Relaxed point defects in Sc3ZrN3 (I-43m)

Each is one defect in a periodic cell, named by the atoms that it adds and removes. Nearby atoms may have rearranged, and its site needn't be the most stable one. Unless it was free, the lattice is the bulk crystal's, which may come from another functional.

One interstitial Se atom (N36Sc36SeZr12), relaxed in r2SCAN with the lattice free:
85
Lattice="-0.0053 -9.1355 0.0159 0.009 -0.0158 9.1207 -13.6465 4.5519 4.539" pbc="T T T"
N -1.188 -5.696 1.14
Sc -1.17 -3.5 1.124
Zr -1.228 -7.887 1.199
N -3.448 -3.391 1.154
Sc -8.158 -3.367 3.213
Zr -3.333 -3.289 3.308
N -1.184 -7.958 3.394
Zr -5.797 -5.755 3.413
Sc -10.19 -5.687 3.409
N -7.989 -5.713 3.382
Sc -1.079 -5.677 3.419
N -1.191 -3.391 3.41
N -8.001 -1.081 3.352
N -3.434 -1.116 3.388
Sc -5.725 -0.999 3.41
Sc -3.429 1.064 3.385
Sc -8.011 1.175 3.449
N -5.715 1.189 3.384
Sc -10.305 -1.122 3.49
Sc -1.16 -1.105 3.51
Sc -7.969 -0.926 5.549
Sc -1.18 -7.961 5.595
Sc -10.301 1.174 5.565
N -3.434 -7.961 5.702
Sc -8.004 -5.855 5.707
N -5.696 -5.712 5.687
N -1.194 -5.681 5.692
Sc -10.445 -3.423 5.659
Se -7.997 -3.378 5.676
Sc -1.088 -3.4 5.69
N -10.315 -1.104 5.692
N -5.687 -1.12 5.679
N -1.175 -1.121 5.706
Sc -12.565 -1.003 5.673
Sc -3.439 -0.99 5.687
N -12.56 1.177 5.668
N -8.002 1.173 5.681
Sc -5.687 1.163 5.682
Zr -12.518 3.364 5.725
N -10.337 3.418 5.668
Zr -3.419 -5.768 5.763
Zr -5.486 -3.405 5.758
Sc -10.283 -5.594 7.948
Zr -10.337 -1.198 7.886
Zr -1.224 -1.182 7.902
Sc -5.606 -1.125 7.942
Zr -7.933 1.198 7.947
N -12.551 3.431 7.929
N -7.995 -5.735 7.994
Sc -5.705 -5.694 7.977
N -3.427 -5.711 7.976
Sc -1.174 -5.584 7.966
N -10.318 -3.398 7.967
N -5.672 -3.41 7.986
N -1.174 -3.385 7.964
N -12.533 -1.125 7.954
N -3.406 -1.114 7.972
Sc -12.646 1.156 7.952
N -5.72 1.159 7.966
Sc -3.533 1.162 7.964
Sc -7.988 -3.533 8.13
Sc -12.567 -3.408 8.075
Sc -3.416 -3.401 8.088
Sc -3.452 -5.7 10.147
Sc -5.701 -3.416 10.143
Sc -12.549 3.427 10.12
Sc -10.323 -3.522 10.236
N -12.563 -3.414 10.248
N -7.993 -3.409 10.242
Sc -12.656 -1.13 10.233
N -5.727 -1.124 10.244
Sc -3.542 -1.117 10.239
N -12.535 1.155 10.229
Sc -5.606 1.171 10.233
N -10.283 3.406 10.23
N -3.412 -7.974 10.259
N -5.706 -5.702 10.298
Sc -7.982 -5.627 10.251
Zr -7.931 -1.148 10.271
Zr -10.342 1.215 10.284
Zr -12.54 -3.359 12.446
N -10.33 -3.413 12.486
N -12.553 -1.143 12.501
Sc -12.549 1.042 12.498
N -10.281 1.159 12.479
